Relaxed structures from a DFT study of an adatom of H on free-standing monolayer 2H-MoS2

They can include metastable forms and reference structures, such as a clean host or a free molecule. Learned potentials proposed many of the starting structures, and made any amorphous part.

A slab (HMo81S162, charge +1), relaxed in r2SCAN+rVV10:
244
Lattice="28.5506 0 0 -14.2753 24.7256 0 0 0 19" pbc="T T F"
S 0.01 1.839 7.325
S 3.178 1.835 7.322
S 6.349 1.835 7.312
S 9.519 1.834 7.309
S 12.689 1.833 7.308
S 15.859 1.834 7.309
S 19.03 1.835 7.313
S 22.2 1.835 7.323
S 25.368 1.839 7.325
S -1.586 4.576 7.321
S 1.592 4.582 7.317
S 4.763 4.581 7.312
S 7.934 4.581 7.309
S 11.104 4.58 7.308
S 14.274 4.58 7.308
S 17.445 4.581 7.31
S 20.615 4.581 7.313
S 23.787 4.582 7.317
S -3.173 7.324 7.312
S 0.001 7.324 7.312
S 3.175 7.327 7.31
S 6.347 7.327 7.309
S 9.519 7.327 7.308
S 12.689 7.326 7.308
S 15.86 7.326 7.308
S 19.031 7.327 7.309
S 22.203 7.327 7.31
S -4.76 10.072 7.308
S -1.586 10.071 7.308
S 1.587 10.072 7.308
S 4.76 10.073 7.308
S 7.932 10.073 7.308
S 11.104 10.072 7.308
S 14.275 10.072 7.308
S 17.446 10.073 7.308
S 20.618 10.073 7.308
S -6.346 12.82 7.307
S -3.173 12.82 7.306
S 0.001 12.82 7.306
S 3.174 12.82 7.307
S 6.346 12.819 7.308
S 9.518 12.818 7.309
S 12.689 12.817 7.31
S 15.861 12.818 7.309
S 19.033 12.819 7.308
S -7.932 15.568 7.308
S -4.76 15.568 7.306
S -1.586 15.568 7.306
S 1.587 15.568 7.306
S 4.76 15.568 7.308
S 7.932 15.565 7.311
S 11.104 15.563 7.313
S 14.275 15.563 7.313
S 17.447 15.565 7.311
S -9.519 18.315 7.312
S -6.346 18.316 7.309
S -3.173 18.316 7.306
S 0.001 18.316 7.306
S 3.174 18.316 7.308
S 6.347 18.315 7.312
S 9.517 18.309 7.318
S 12.689 18.309 7.323
S 15.861 18.309 7.317
S -11.106 21.064 7.321
S -7.932 21.064 7.312
S -4.759 21.064 7.308
S -1.586 21.064 7.307
S 1.587 21.064 7.308
S 4.76 21.065 7.312
S 7.934 21.064 7.322
S 11.102 21.05 7.326
S 14.276 21.05 7.326
S -12.678 23.815 7.325
S -9.512 23.813 7.317
S -6.342 23.812 7.31
S -3.171 23.812 7.308
S -0.001 23.812 7.308
S 3.17 23.812 7.311
S 6.34 23.813 7.317
S 9.506 23.815 7.326
S 12.689 23.81 7.378
Mo 0.047 0.027 8.893
Mo 3.185 0.002 8.88
Mo 6.351 0.003 8.869
Mo 9.52 0.002 8.865
Mo 12.689 0.002 8.864
Mo 15.859 0.002 8.865
Mo 19.027 0.003 8.869
Mo 22.193 0.002 8.881
Mo 25.332 0.027 8.893
Mo -1.586 2.747 8.881
Mo 7.935 2.75 8.866
Mo 11.104 2.749 8.864
Mo 14.274 2.749 8.865
Mo 17.443 2.75 8.867
Mo 1.594 2.758 8.88
Mo 4.766 2.752 8.871
Mo 20.612 2.752 8.872
Mo 23.784 2.757 8.881
Mo -3.176 5.496 8.872
Mo 0.003 5.496 8.872
Mo 3.178 5.498 8.869
Mo 6.349 5.497 8.866
Mo 9.519 5.496 8.865
Mo 12.689 5.496 8.864
Mo 15.859 5.496 8.865
Mo 19.029 5.497 8.867
Mo 22.2 5.498 8.87
Mo -4.76 8.242 8.866
Mo -1.586 8.241 8.866
Mo 1.588 8.242 8.866
Mo 4.762 8.243 8.865
Mo 7.933 8.242 8.864
Mo 11.104 8.241 8.864
Mo 14.275 8.242 8.864
Mo 17.445 8.242 8.865
Mo 20.617 8.243 8.865
Mo -6.346 10.989 8.863
Mo -3.173 10.988 8.863
Mo 0.001 10.988 8.863
Mo 3.174 10.989 8.863
Mo 6.346 10.988 8.864
Mo 9.518 10.987 8.865
Mo 12.689 10.986 8.865
Mo 15.861 10.987 8.865
Mo 19.032 10.988 8.864
Mo -7.932 13.736 8.863
Mo -4.759 13.736 8.862
Mo -1.586 13.736 8.862
Mo 1.587 13.736 8.862
Mo 4.76 13.735 8.863
Mo 7.931 13.733 8.865
Mo 11.103 13.731 8.867
Mo 14.275 13.731 8.867
Mo 17.447 13.733 8.865
Mo -9.517 16.482 8.866
Mo -6.345 16.484 8.863
Mo -3.173 16.484 8.862
Mo 0.001 16.484 8.862
Mo 3.173 16.484 8.863
Mo 6.345 16.482 8.866
Mo 9.517 16.477 8.87
Mo 12.689 16.475 8.873
Mo 15.862 16.477 8.87
Mo -11.104 19.228 8.872
Mo -7.932 19.232 8.866
Mo -4.759 19.232 8.863
Mo -1.586 19.232 8.862
Mo 1.587 19.232 8.863
Mo 4.759 19.232 8.866
Mo 7.931 19.228 8.873
Mo 11.098 19.219 8.881
Mo 14.28 19.219 8.881
Mo 12.689 21.925 8.894
Mo -12.69 21.979 8.881
Mo -9.514 21.981 8.872
Mo -6.343 21.98 8.865
Mo -3.172 21.98 8.863
Mo 0 21.98 8.863
Mo 3.171 21.98 8.866
Mo 6.342 21.981 8.872
Mo 9.518 21.979 8.882
S 12.689 23.811 10.339
S 3.188 1.84 10.432
S 6.354 1.835 10.425
S 9.521 1.833 10.421
S 12.689 1.833 10.42
S 15.857 1.833 10.422
S 19.025 1.835 10.426
S 22.191 1.841 10.433
S 0.015 1.859 10.443
S 25.364 1.859 10.444
S -1.586 4.586 10.429
S 1.595 4.593 10.43
S 4.766 4.585 10.425
S 7.936 4.582 10.422
S 11.105 4.58 10.421
S 14.274 4.58 10.421
S 17.443 4.582 10.423
S 20.612 4.585 10.426
S 23.783 4.593 10.43
S -3.174 7.33 10.424
S 0.002 7.33 10.424
S 3.176 7.331 10.423
S 6.348 7.329 10.421
S 9.519 7.327 10.421
S 12.689 7.326 10.421
S 15.86 7.327 10.421
S 19.03 7.329 10.422
S 22.202 7.331 10.424
S -4.759 10.075 10.42
S -1.586 10.075 10.419
S 1.587 10.075 10.42
S 4.76 10.075 10.42
S 7.932 10.073 10.42
S 11.103 10.071 10.421
S 14.275 10.071 10.421
S 17.447 10.073 10.421
S 20.618 10.075 10.42
S -6.345 12.821 10.419
S -3.172 12.821 10.418
S 0 12.821 10.418
S 3.173 12.821 10.419
S 6.344 12.819 10.42
S 9.516 12.816 10.422
S 12.689 12.815 10.423
S 15.862 12.816 10.422
S 19.034 12.819 10.42
S -7.93 15.566 10.42
S -4.758 15.568 10.418
S -1.586 15.568 10.417
S 1.586 15.568 10.418
S 4.758 15.566 10.42
S 7.928 15.562 10.423
S 11.102 15.558 10.426
S 14.277 15.558 10.426
S 17.45 15.562 10.423
S -9.514 18.312 10.424
S -6.343 18.315 10.42
S -3.172 18.315 10.418
S 0 18.315 10.418
S 3.171 18.315 10.42
S 6.342 18.312 10.424
S 9.509 18.301 10.431
S 12.689 18.298 10.434
S 15.869 18.301 10.431
S 11.087 21.037 10.445
S 14.292 21.037 10.444
S -11.096 21.059 10.429
S -7.926 21.062 10.423
S -4.756 21.063 10.42
S -1.586 21.063 10.419
S 1.584 21.063 10.42
S 4.754 21.062 10.424
S 7.924 21.059 10.43
S -12.658 23.809 10.443
S -9.5 23.811 10.429
S -6.338 23.811 10.422
S -3.17 23.811 10.42
S -0.002 23.81 10.42
S 3.166 23.811 10.423
S 6.328 23.811 10.43
S 9.486 23.809 10.444
H 12.691 23.813 11.694

A slab (HMo36S72, net moment 1 μB), relaxed in rev-vdW-DF2:
109
Lattice="19.0201 0 0 -9.5101 16.4719 0 0 0 19" pbc="T T F"
S 15.848 1.849 7.345
S 4.738 15.55 7.345
S 0.003 1.815 7.4
S 3.166 1.829 7.386
S 6.335 1.831 7.375
S 9.504 1.831 7.365
S 12.675 1.833 7.357
S -1.58 4.571 7.379
S 1.585 4.57 7.387
S 4.753 4.575 7.381
S 7.921 4.578 7.373
S 11.091 4.581 7.365
S 14.264 4.586 7.362
S -3.167 7.322 7.373
S 0.003 7.319 7.381
S 3.171 7.32 7.384
S 6.339 7.323 7.381
S 9.507 7.325 7.375
S 12.68 7.325 7.37
S -4.754 10.067 7.375
S -1.583 10.065 7.377
S 1.588 10.065 7.381
S 4.76 10.069 7.387
S 7.924 10.07 7.386
S 11.095 10.068 7.379
S -6.341 12.812 7.382
S -3.171 12.81 7.375
S 0 12.808 7.373
S 3.176 12.809 7.38
S 6.355 12.817 7.4
S 9.505 12.817 7.399
S -7.932 15.559 7.399
S -4.757 15.556 7.379
S -1.589 15.555 7.37
S 1.576 15.553 7.362
S 7.937 15.55 7.421
Mo 6.342 -0.001 8.943
Mo 9.508 0 8.934
Mo 12.671 0 8.923
Mo 15.814 0.021 8.883
Mo 4.756 2.745 8.949
Mo 7.924 2.745 8.939
Mo 11.091 2.747 8.928
Mo 17.43 2.739 8.948
Mo 14.26 2.753 8.923
Mo -3.172 5.491 8.938
Mo 0 5.49 8.95
Mo 6.34 5.491 8.946
Mo 9.509 5.491 8.939
Mo 12.679 5.492 8.934
Mo -4.754 8.235 8.941
Mo -1.584 8.235 8.945
Mo 7.925 8.235 8.949
Mo 11.097 8.235 8.943
Mo -6.337 10.979 8.947
Mo -3.168 10.98 8.943
Mo 0.001 10.981 8.945
Mo 3.17 10.982 8.95
Mo -4.752 13.725 8.947
Mo -1.584 13.726 8.941
Mo 1.584 13.728 8.938
Mo 4.758 13.734 8.948
Mo 3.179 0 8.954
Mo 1.586 2.743 8.96
Mo 3.171 5.49 8.951
Mo 1.586 8.236 8.95
Mo 4.756 8.236 8.951
Mo 6.343 10.981 8.96
Mo 9.515 10.974 8.954
Mo -7.917 13.722 8.96
Mo 7.938 13.721 8.992
Mo -9.499 16.464 8.992
S -0.003 1.846 10.532
S 3.178 1.831 10.523
S 6.345 1.829 10.511
S 9.513 1.831 10.501
S 12.677 1.832 10.489
S 15.835 1.823 10.492
S -1.593 4.574 10.511
S 1.585 4.579 10.521
S 4.758 4.575 10.517
S 7.928 4.574 10.509
S 11.096 4.573 10.501
S 14.261 4.574 10.501
S -3.171 7.318 10.509
S -0.002 7.321 10.517
S 3.17 7.321 10.519
S 6.342 7.318 10.517
S 9.513 7.317 10.511
S 12.682 7.317 10.507
S -4.751 10.062 10.511
S -1.584 10.066 10.512
S 1.583 10.068 10.517
S 4.752 10.065 10.521
S 7.928 10.059 10.523
S 11.104 10.057 10.516
S -6.328 12.805 10.52
S -3.165 12.81 10.511
S 0.001 12.814 10.509
S 3.168 12.819 10.511
S 6.325 12.807 10.532
S 9.53 12.789 10.532
S -7.895 15.551 10.532
S -4.742 15.554 10.516
S -1.58 15.557 10.507
S 1.585 15.561 10.501
S 4.754 15.574 10.492
S 8.021 15.501 10.666
H 8.9 14.993 11.655

A slab (HMo81S162, net moment 1 μB), relaxed in r2SCAN+rVV10:
244
Lattice="28.5506 0 0 -14.2753 24.7256 0 0 0 19" pbc="T T F"
S 0.004 1.813 7.421
S 3.168 1.83 7.4
S 6.342 1.832 7.385
S 9.515 1.832 7.376
S 12.687 1.832 7.37
S 15.858 1.831 7.366
S 19.029 1.831 7.363
S 22.202 1.834 7.362
S 25.379 1.857 7.355
S -1.58 4.573 7.39
S 1.585 4.57 7.398
S 4.756 4.577 7.389
S 7.928 4.579 7.38
S 11.1 4.58 7.373
S 14.272 4.58 7.368
S 17.445 4.581 7.364
S 20.618 4.583 7.363
S 23.792 4.59 7.366
S -3.169 7.327 7.376
S 0.002 7.322 7.386
S 3.171 7.322 7.387
S 6.343 7.325 7.382
S 9.515 7.327 7.377
S 12.687 7.327 7.372
S 15.859 7.328 7.368
S 19.032 7.329 7.366
S 22.206 7.332 7.368
S -4.756 10.075 7.372
S -1.584 10.072 7.378
S 1.587 10.071 7.382
S 4.758 10.072 7.382
S 7.93 10.074 7.38
S 11.101 10.075 7.377
S 14.273 10.075 7.373
S 17.446 10.076 7.37
S 20.62 10.076 7.369
S -6.343 12.822 7.371
S -3.17 12.82 7.374
S 0.002 12.819 7.378
S 3.174 12.82 7.381
S 6.346 12.821 7.382
S 9.517 12.823 7.382
S 12.688 12.823 7.38
S 15.86 12.822 7.375
S 19.034 12.822 7.372
S -7.93 15.568 7.374
S -4.757 15.568 7.373
S -1.584 15.567 7.374
S 1.588 15.567 7.378
S 4.761 15.568 7.382
S 7.934 15.571 7.387
S 11.104 15.571 7.389
S 14.273 15.57 7.385
S 17.447 15.568 7.378
S -9.518 18.316 7.381
S -6.345 18.315 7.375
S -3.172 18.314 7.373
S 0.001 18.314 7.374
S 3.175 18.314 7.378
S 6.349 18.316 7.386
S 9.524 18.32 7.398
S 12.689 18.32 7.4
S 15.86 18.317 7.39
S -11.107 21.065 7.394
S -7.932 21.063 7.381
S -4.759 21.062 7.374
S -1.586 21.061 7.371
S 1.586 21.06 7.372
S 4.759 21.059 7.376
S 7.939 21.06 7.39
S 11.121 21.069 7.421
S 14.268 21.069 7.42
S -12.698 23.813 7.42
S -9.519 23.81 7.39
S -6.345 23.81 7.378
S -3.174 23.809 7.372
S -0.002 23.808 7.369
S 3.168 23.807 7.368
S 6.335 23.804 7.366
S 9.496 23.796 7.355
S 12.7 23.803 7.453
Mo 6.35 -0.001 8.94
Mo 9.519 0 8.931
Mo 12.689 0 8.926
Mo 15.859 0 8.923
Mo 19.028 0 8.921
Mo 22.193 -0.001 8.917
Mo 25.33 0.028 8.878
Mo 4.761 2.748 8.948
Mo 7.933 2.748 8.936
Mo 11.103 2.747 8.928
Mo 14.274 2.748 8.923
Mo 17.445 2.748 8.92
Mo 20.614 2.75 8.916
Mo 23.786 2.759 8.917
Mo -3.175 5.497 8.932
Mo -0.001 5.495 8.947
Mo 3.173 5.494 8.947
Mo 6.345 5.495 8.939
Mo 9.517 5.495 8.932
Mo 12.689 5.495 8.926
Mo 15.86 5.495 8.922
Mo 19.031 5.497 8.92
Mo 22.203 5.499 8.921
Mo -4.759 8.244 8.927
Mo -1.586 8.242 8.936
Mo 1.586 8.241 8.941
Mo 4.759 8.242 8.939
Mo 7.931 8.242 8.936
Mo 11.103 8.242 8.931
Mo 14.275 8.242 8.926
Mo 17.447 8.243 8.923
Mo 20.619 8.244 8.923
Mo -6.344 10.99 8.926
Mo -3.172 10.99 8.93
Mo 0 10.989 8.935
Mo 3.172 10.989 8.937
Mo 6.345 10.989 8.937
Mo 9.517 10.989 8.935
Mo 12.689 10.989 8.932
Mo 15.861 10.989 8.928
Mo 19.034 10.989 8.926
Mo -7.93 13.736 8.928
Mo -4.758 13.736 8.928
Mo -1.586 13.736 8.931
Mo 1.587 13.736 8.934
Mo 4.759 13.736 8.937
Mo 7.931 13.736 8.939
Mo 11.103 13.736 8.939
Mo 14.276 13.735 8.936
Mo 17.449 13.735 8.931
Mo -9.515 16.481 8.933
Mo -6.343 16.483 8.929
Mo -3.171 16.483 8.929
Mo 0 16.483 8.931
Mo 3.172 16.484 8.935
Mo 6.345 16.484 8.941
Mo 9.518 16.483 8.947
Mo 12.69 16.481 8.947
Mo 15.865 16.48 8.94
Mo -11.099 19.228 8.944
Mo -7.928 19.229 8.934
Mo -4.757 19.23 8.929
Mo -1.586 19.23 8.928
Mo 1.586 19.231 8.93
Mo 4.758 19.231 8.935
Mo 7.93 19.231 8.947
Mo -9.512 21.976 8.944
Mo -6.342 21.977 8.933
Mo -3.171 21.978 8.928
Mo -0.001 21.978 8.926
Mo 3.17 21.978 8.927
Mo 6.341 21.98 8.932
Mo 3.183 0 8.957
Mo 1.588 2.746 8.963
Mo 26.962 2.745 8.952
Mo 11.106 19.23 8.963
Mo 14.281 19.221 8.957
Mo -12.68 21.973 8.965
Mo 9.518 21.981 8.952
Mo 12.702 21.969 9.006
Mo -14.261 24.72 9.006
S 3.184 1.834 10.513
S 6.353 1.831 10.496
S 9.522 1.831 10.487
S 12.691 1.832 10.481
S 15.861 1.833 10.477
S 19.031 1.834 10.474
S 22.199 1.836 10.469
S 25.36 1.828 10.478
S -0.003 1.853 10.527
S -1.596 4.584 10.498
S 1.587 4.587 10.507
S 4.763 4.582 10.5
S 7.935 4.579 10.491
S 11.106 4.578 10.485
S 14.277 4.579 10.479
S 17.447 4.579 10.476
S 20.616 4.58 10.474
S 23.783 4.582 10.481
S -3.177 7.328 10.487
S -0.003 7.33 10.497
S 3.173 7.329 10.498
S 6.347 7.327 10.494
S 9.519 7.326 10.488
S 12.691 7.325 10.483
S 15.862 7.325 10.479
S 19.033 7.326 10.477
S 22.202 7.328 10.48
S -4.76 10.074 10.484
S -1.588 10.075 10.489
S 1.585 10.075 10.493
S 4.759 10.074 10.494
S 7.932 10.073 10.492
S 11.105 10.072 10.488
S 14.277 10.071 10.484
S 17.449 10.072 10.481
S 20.619 10.073 10.481
S -6.344 12.82 10.483
S -3.173 12.821 10.485
S -0.001 12.822 10.489
S 3.171 12.821 10.492
S 6.344 12.82 10.494
S 9.517 12.818 10.494
S 12.691 12.817 10.491
S 15.864 12.817 10.487
S 19.036 12.818 10.484
S -7.927 15.565 10.486
S -4.757 15.567 10.484
S -1.586 15.568 10.486
S 1.585 15.568 10.489
S 4.756 15.568 10.493
S 7.929 15.566 10.498
S 11.103 15.562 10.5
S 14.28 15.561 10.496
S 17.453 15.562 10.49
S -9.509 18.309 10.492
S -6.34 18.313 10.486
S -3.171 18.314 10.484
S -0.001 18.316 10.485
S 3.17 18.316 10.489
S 6.339 18.316 10.497
S 9.51 18.311 10.507
S 12.692 18.304 10.513
S 15.874 18.302 10.503
S 14.299 21.033 10.526
S -11.086 21.053 10.508
S -7.921 21.058 10.492
S -4.754 21.061 10.486
S -1.585 21.062 10.483
S 1.585 21.064 10.483
S 4.754 21.066 10.487
S 7.922 21.068 10.498
S 11.083 21.055 10.527
S -12.651 23.804 10.526
S -9.499 23.806 10.503
S -6.336 23.808 10.49
S -3.169 23.809 10.484
S 0 23.81 10.481
S 3.169 23.812 10.48
S 6.337 23.816 10.481
S 9.511 23.828 10.478
S 12.791 23.751 10.684
H 13.659 23.25 11.645

A slab (HMo36S72, charge -1), relaxed in rev-vdW-DF2:
109
Lattice="19.0201 0 0 -9.5101 16.4719 0 0 0 19" pbc="T T F"
S 15.85 1.86 7.325
S 4.73 15.542 7.326
S 0 1.8 7.415
S 3.159 1.824 7.397
S 6.332 1.829 7.382
S 9.502 1.83 7.366
S 12.673 1.834 7.35
S -1.578 4.573 7.378
S 1.58 4.561 7.397
S 4.749 4.574 7.389
S 7.919 4.579 7.378
S 11.091 4.583 7.366
S 14.265 4.589 7.358
S -3.166 7.325 7.375
S 0.003 7.32 7.385
S 3.17 7.321 7.391
S 6.338 7.327 7.389
S 9.507 7.329 7.383
S 12.68 7.328 7.375
S -4.755 10.069 7.382
S -1.584 10.065 7.38
S 1.588 10.064 7.385
S 4.764 10.078 7.397
S 7.925 10.079 7.397
S 11.095 10.073 7.387
S -6.346 12.815 7.396
S -3.173 12.81 7.382
S -0.002 12.806 7.375
S 3.176 12.807 7.378
S 6.366 12.827 7.415
S 9.499 12.83 7.427
S 7.957 15.539 7.413
S -7.946 15.556 7.426
S -4.761 15.553 7.387
S -1.591 15.553 7.375
S 1.573 15.55 7.358
Mo 15.825 0.015 8.829
Mo 7.924 2.745 8.942
Mo 11.093 2.747 8.925
Mo 17.417 2.739 8.94
Mo 14.265 2.751 8.911
Mo -3.171 5.492 8.936
Mo 9.51 5.492 8.942
Mo 12.682 5.492 8.934
Mo -4.752 8.236 8.944
Mo -1.585 8.236 8.948
Mo 11.099 8.236 8.949
Mo -3.167 10.98 8.949
Mo 0 10.981 8.948
Mo -1.583 13.724 8.944
Mo 1.583 13.727 8.936
Mo 4.751 13.746 8.94
Mo -3.168 16.468 8.949
Mo 0 16.47 8.934
Mo 3.165 16.469 8.911
Mo 1.582 2.735 8.971
Mo 4.752 2.743 8.956
Mo -0.005 5.492 8.954
Mo 3.166 5.489 8.958
Mo 6.338 5.492 8.952
Mo 1.583 8.237 8.955
Mo 4.754 8.24 8.958
Mo 7.925 8.24 8.956
Mo -6.335 10.979 8.957
Mo 3.167 10.985 8.954
Mo 6.347 10.989 8.971
Mo 9.518 10.975 8.964
Mo -7.913 13.719 8.984
Mo -4.751 13.723 8.957
Mo 7.945 13.753 9.033
Mo 9.497 16.44 9.033
Mo -6.331 16.468 8.964
S -0.02 1.849 10.542
S 3.175 1.827 10.533
S 6.345 1.828 10.515
S 9.517 1.83 10.501
S 12.685 1.827 10.478
S 15.839 1.787 10.476
S -1.599 4.567 10.509
S 1.578 4.577 10.526
S 4.755 4.575 10.522
S 7.929 4.573 10.511
S 11.099 4.57 10.501
S 14.266 4.565 10.498
S -3.171 7.315 10.511
S -0.005 7.322 10.522
S 3.168 7.322 10.523
S 6.34 7.321 10.522
S 9.514 7.317 10.515
S 12.685 7.314 10.51
S -4.748 10.06 10.518
S -1.583 10.065 10.516
S 1.581 10.07 10.522
S 4.751 10.071 10.526
S 7.93 10.064 10.534
S 11.107 10.055 10.528
S -6.32 12.8 10.537
S -3.161 12.808 10.518
S 0.004 12.815 10.511
S 3.17 12.828 10.509
S 6.314 12.819 10.543
S -4.74 15.552 10.528
S -1.576 15.556 10.51
S 1.595 15.561 10.498
S 4.787 15.588 10.476
S 9.535 12.79 10.557
S -7.894 15.546 10.557
S 8.08 15.467 10.784
H 9.062 14.901 11.675

A slab (HMo81S162, charge -1), relaxed in r2SCAN+rVV10:
244
Lattice="28.5506 0 0 -14.2753 24.7256 0 0 0 19" pbc="T T F"
S 25.38 1.866 7.336
S 9.488 23.791 7.336
S 0 1.799 7.437
S 3.162 1.823 7.42
S 6.337 1.828 7.408
S 9.512 1.83 7.397
S 12.685 1.83 7.389
S 15.857 1.83 7.381
S 19.027 1.829 7.371
S 22.2 1.835 7.359
S -1.58 4.576 7.392
S 1.58 4.561 7.416
S 4.751 4.572 7.41
S 7.924 4.577 7.402
S 11.098 4.579 7.394
S 14.271 4.579 7.386
S 17.444 4.58 7.379
S 20.619 4.585 7.371
S 23.793 4.593 7.368
S -3.168 7.332 7.386
S 0.001 7.324 7.4
S 3.168 7.32 7.406
S 6.34 7.324 7.404
S 9.512 7.327 7.399
S 12.685 7.328 7.392
S 15.859 7.329 7.386
S 19.033 7.331 7.381
S 22.207 7.334 7.38
S -4.756 10.078 7.387
S -1.583 10.075 7.394
S 1.587 10.071 7.401
S 4.757 10.072 7.403
S 7.928 10.075 7.402
S 11.1 10.077 7.399
S 14.273 10.078 7.394
S 17.447 10.078 7.389
S 20.621 10.078 7.386
S -6.342 12.823 7.391
S -3.17 12.822 7.392
S 0.002 12.82 7.397
S 3.173 12.82 7.401
S 6.345 12.823 7.403
S 9.517 12.826 7.404
S 12.688 12.827 7.402
S 15.86 12.826 7.397
S 19.035 12.824 7.393
S -7.928 15.569 7.396
S -4.756 15.568 7.393
S -1.584 15.567 7.394
S 1.588 15.566 7.397
S 4.76 15.569 7.401
S 7.934 15.575 7.406
S 11.105 15.578 7.41
S 14.275 15.576 7.408
S 17.449 15.571 7.401
S -9.515 18.316 7.405
S -6.343 18.314 7.397
S -3.171 18.313 7.394
S 0 18.312 7.393
S 3.172 18.312 7.394
S 6.348 18.315 7.4
S 9.529 18.33 7.416
S 12.692 18.328 7.421
S 15.864 18.32 7.413
S -11.105 21.064 7.42
S -7.931 21.061 7.405
S -4.758 21.06 7.396
S -1.587 21.059 7.391
S 1.583 21.058 7.388
S 4.755 21.056 7.386
S 7.936 21.058 7.392
S 11.131 21.079 7.437
S -9.52 23.805 7.413
S -6.347 23.807 7.401
S -3.175 23.808 7.393
S -0.004 23.807 7.386
S 3.166 23.805 7.38
S 6.332 23.802 7.368
S 12.723 23.79 7.439
S 14.268 21.079 7.452
S -12.707 23.808 7.452
Mo 25.346 0.019 8.821
Mo 12.689 -0.002 8.945
Mo 15.86 -0.002 8.938
Mo 19.031 -0.002 8.929
Mo 22.199 -0.002 8.909
Mo 11.102 2.746 8.948
Mo 14.274 2.746 8.94
Mo 17.446 2.746 8.932
Mo 20.617 2.749 8.919
Mo 26.944 2.743 8.945
Mo 23.79 2.755 8.909
Mo -3.175 5.498 8.936
Mo 12.688 5.495 8.946
Mo 15.861 5.495 8.938
Mo 19.034 5.496 8.931
Mo 22.206 5.498 8.929
Mo -4.758 8.245 8.94
Mo -1.588 8.244 8.949
Mo 14.275 8.243 8.946
Mo 17.448 8.243 8.94
Mo 20.62 8.244 8.938
Mo -6.343 10.991 8.944
Mo -3.172 10.991 8.947
Mo 15.862 10.99 8.948
Mo 19.035 10.99 8.944
Mo -7.928 13.736 8.948
Mo -4.756 13.736 8.948
Mo -3.17 16.482 8.949
Mo -1.585 19.229 8.948
Mo 1.585 19.23 8.947
Mo 4.756 19.231 8.949
Mo -3.17 21.976 8.949
Mo -0.001 21.976 8.944
Mo 3.169 21.976 8.94
Mo 6.34 21.979 8.936
Mo 9.51 21.998 8.945
Mo 9.518 -0.002 8.952
Mo 1.582 2.737 8.981
Mo 4.755 2.743 8.968
Mo 7.929 2.745 8.957
Mo -0.006 5.495 8.958
Mo 3.167 5.491 8.965
Mo 6.341 5.492 8.96
Mo 9.515 5.494 8.953
Mo 1.583 8.242 8.958
Mo 4.755 8.241 8.959
Mo 7.928 8.242 8.956
Mo 11.101 8.243 8.951
Mo -0.001 10.99 8.953
Mo 3.171 10.99 8.957
Mo 6.343 10.99 8.958
Mo 9.516 10.991 8.956
Mo 12.689 10.991 8.953
Mo -1.585 13.737 8.95
Mo 1.586 13.737 8.954
Mo 4.757 13.738 8.957
Mo 7.93 13.74 8.959
Mo 11.103 13.741 8.96
Mo 14.277 13.739 8.957
Mo 17.451 13.736 8.952
Mo -9.511 16.481 8.956
Mo -6.34 16.482 8.951
Mo 0 16.483 8.95
Mo 3.171 16.484 8.953
Mo 6.343 16.487 8.958
Mo 9.518 16.491 8.965
Mo 12.691 16.489 8.968
Mo 15.868 16.483 8.963
Mo -11.094 19.227 8.97
Mo -7.924 19.227 8.958
Mo -4.755 19.228 8.951
Mo 7.927 19.236 8.958
Mo 11.11 19.24 8.981
Mo 14.286 19.223 8.978
Mo -12.673 21.969 8.996
Mo -9.509 21.973 8.97
Mo -6.339 21.975 8.956
Mo 12.712 22.003 9.046
Mo -11.091 24.721 8.978
Mo -7.927 24.72 8.963
Mo 14.266 24.694 9.046
S 3.175 1.829 10.533
S 6.348 1.829 10.517
S 9.52 1.83 10.508
S 12.692 1.83 10.5
S 15.865 1.831 10.492
S 19.038 1.832 10.481
S 22.208 1.83 10.462
S 25.363 1.787 10.463
S -0.023 1.852 10.538
S -1.604 4.573 10.5
S 1.576 4.58 10.521
S 4.756 4.578 10.519
S 7.931 4.577 10.512
S 11.105 4.578 10.504
S 14.278 4.577 10.496
S 17.451 4.577 10.488
S 20.622 4.575 10.481
S 23.79 4.571 10.483
S -3.178 7.324 10.497
S -0.008 7.328 10.512
S 3.167 7.326 10.516
S 6.343 7.326 10.513
S 9.517 7.326 10.509
S 12.691 7.325 10.502
S 15.864 7.324 10.496
S 19.036 7.323 10.492
S 22.206 7.323 10.491
S -4.759 10.072 10.499
S -1.59 10.074 10.506
S 1.583 10.075 10.512
S 4.756 10.074 10.513
S 7.93 10.074 10.512
S 11.104 10.074 10.508
S 14.277 10.072 10.504
S 17.45 10.071 10.499
S 20.622 10.071 10.497
S -6.342 12.818 10.502
S -3.172 12.82 10.504
S -0.002 12.821 10.508
S 3.17 12.822 10.511
S 6.343 12.823 10.513
S 9.516 12.822 10.513
S 12.691 12.821 10.511
S 15.865 12.819 10.507
S 19.038 12.817 10.504
S -7.924 15.563 10.508
S -4.755 15.565 10.505
S -1.585 15.567 10.506
S 1.585 15.569 10.508
S 4.756 15.57 10.512
S 7.929 15.572 10.516
S 11.102 15.571 10.519
S 14.28 15.566 10.517
S 17.455 15.562 10.512
S -9.505 18.307 10.517
S -6.336 18.31 10.51
S -3.168 18.313 10.505
S 0.001 18.315 10.504
S 3.17 18.318 10.506
S 6.339 18.322 10.512
S 9.511 18.323 10.521
S 12.693 18.314 10.533
S 15.876 18.304 10.528
S -11.08 21.049 10.536
S -7.918 21.056 10.517
S -4.751 21.059 10.508
S -1.583 21.061 10.503
S 1.587 21.064 10.499
S 4.757 21.069 10.497
S 7.926 21.081 10.5
S 11.074 21.072 10.539
S -9.5 23.803 10.528
S -6.336 23.806 10.512
S -3.168 23.808 10.504
S 0.003 23.809 10.498
S 3.175 23.811 10.491
S 6.35 23.816 10.483
S 9.548 23.845 10.463
S 14.303 21.037 10.556
S -12.654 23.799 10.556
S 12.848 23.718 10.794
H 13.813 23.161 11.664
